Relaxed surfaces of Ti4N3O3Ba (I4/mmm)

Miller indices refer to the conventional cell with roughly a = 4.2 Å, c = 30.0 Å. A slab's termination, or an adsorbate's site, needn't be the most stable one. Unless it was free, the lattice is the bulk crystal's, which may come from another functional.

A (001) slab with Ba2Ti2O6 beyond the crystal's formula (4 Ba, 6 N, 12 O and 10 Ti atoms), relaxed in r2SCAN:
32
Lattice="4.147 0 0 0 4.147 0 0 0 37.2203" pbc="T T F"
O 1.916 0.063 7.925
O 4.095 2.241 7.925
Ti 0.104 4.054 8.048
Ba 2.095 2.063 9.645
O 4.109 0.049 9.859
O 2.086 2.073 12.414
Ba 0.01 0.001 12.593
Ti 2.084 2.074 14.31
O 2.085 0 14.387
O 0.012 2.074 14.387
Ti 2.085 0 16.427
Ti 0.011 2.073 16.427
N 2.085 2.073 16.442
N 0.011 0 16.54
Ti 0.011 0 18.61
N 2.085 0 18.61
N 0.011 2.073 18.61
Ti 2.085 2.074 18.61
N 0.011 0 20.68
Ti 2.085 0 20.793
Ti 0.011 2.074 20.793
N 2.085 2.074 20.779
O 2.085 0 22.834
O 0.011 2.074 22.834
Ti 2.085 2.073 22.91
Ba 0.01 4.146 24.627
O 2.085 2.074 24.806
O 4.108 4.098 27.362
Ba 2.095 2.084 27.575
Ti 0.104 0.093 29.172
O 4.094 1.906 29.295
O 1.916 4.084 29.295

A (001) slab (2 Ba, 6 N, 6 O and 8 Ti atoms), relaxed in r2SCAN:
22
Lattice="4.147 0 0 0 4.147 0 0 0 28.1886" pbc="T T F"
O 0 0 7.922
Ba 2.074 2.074 8.116
Ti 0 0 9.776
O 2.074 0 9.87
O 0 2.074 9.87
N 0 0 11.921
Ti 2.074 0 11.932
Ti 0 2.074 11.932
N 2.074 2.074 12.023
Ti 0 0 14.094
N 2.074 0 14.094
N 0 2.074 14.094
Ti 2.074 2.074 14.094
N 2.074 2.074 16.165
N 0 0 16.268
Ti 2.074 0 16.256
Ti 0 2.074 16.256
O 2.074 0 18.319
O 0 2.074 18.319
Ti 0 0 18.412
Ba 2.074 2.074 20.072
O 0 0 20.266

A (001) slab with N6Ti8O6 beyond the crystal's formula (6 Ba, 24 N, 24 O and 32 Ti atoms), relaxed in r2SCAN:
86
Lattice="4.147 0 0 0 8.2941 0 0 0 43.1184" pbc="T T F"
O 0 4.409 7.959
O 0 8.036 7.959
Ba 2.074 6.223 8.058
Ti 0 0.172 9.605
Ti 0 3.979 9.605
O 0 2.076 9.931
O 2.074 4.156 9.948
O 2.074 8.289 9.948
O 0 6.223 9.972
Ti 0 6.223 11.819
N 0 0.004 11.912
Ti 2.074 0.007 11.895
N 0 4.148 11.912
Ti 2.074 4.145 11.895
Ti 0 2.076 12.002
N 2.074 2.076 12.068
N 2.074 6.223 12.066
N 2.074 0.002 14.1
N 0 2.076 14.109
Ti 2.074 2.076 14.113
N 2.074 4.15 14.1
N 0 6.223 14.103
Ti 2.074 6.223 14.109
Ti 0 4.165 14.17
Ti 0 8.281 14.17
Ti 0 2.076 16.247
N 2.074 2.076 16.187
N 2.074 6.223 16.181
N 0 0.002 16.299
Ti 2.074 0 16.265
N 0 4.15 16.299
Ti 2.074 4.152 16.265
Ti 0 6.223 16.277
O 2.074 0.001 18.32
O 0 2.076 18.313
O 2.074 4.15 18.32
O 0 6.223 18.326
Ti 0 0.002 18.405
Ti 0 4.149 18.405
Ba 2.074 2.076 20.098
Ba 2.074 6.221 20.103
O 0 0.006 20.291
O 0 4.145 20.29
O 2.074 2.076 22.828
O 2.074 6.214 22.827
Ba 0 4.144 23.021
Ba 0 8.293 23.016
Ti 2.074 2.072 24.713
Ti 2.074 6.218 24.713
O 0 2.07 24.799
O 2.074 4.145 24.805
O 0 6.219 24.798
O 2.074 8.292 24.792
N 2.074 2.07 26.819
N 2.074 6.219 26.819
Ti 2.074 8.292 26.841
Ti 0 2.068 26.853
N 0 4.145 26.931
Ti 2.074 4.145 26.871
Ti 0 6.221 26.853
N 0 8.292 26.937
Ti 2.074 2.055 28.948
Ti 2.074 6.234 28.948
N 0 2.071 29.019
Ti 0 4.145 29.006
N 2.074 4.145 29.01
N 0 6.218 29.018
Ti 0 8.292 29.01
N 2.074 8.292 29.016
N 0 4.145 31.05
Ti 2.074 4.145 31.116
N 0 8.292 31.052
Ti 0 2.076 31.223
N 2.074 2.072 31.207
Ti 0 6.214 31.223
N 2.074 6.217 31.207
Ti 2.074 8.292 31.299
O 2.074 8.292 33.147
O 0 2.064 33.171
O 2.074 4.145 33.188
O 0 6.226 33.171
Ti 2.074 2.241 33.514
Ti 2.074 6.049 33.513
Ba 0 8.292 35.061
O 2.074 1.812 35.16
O 2.074 6.478 35.16
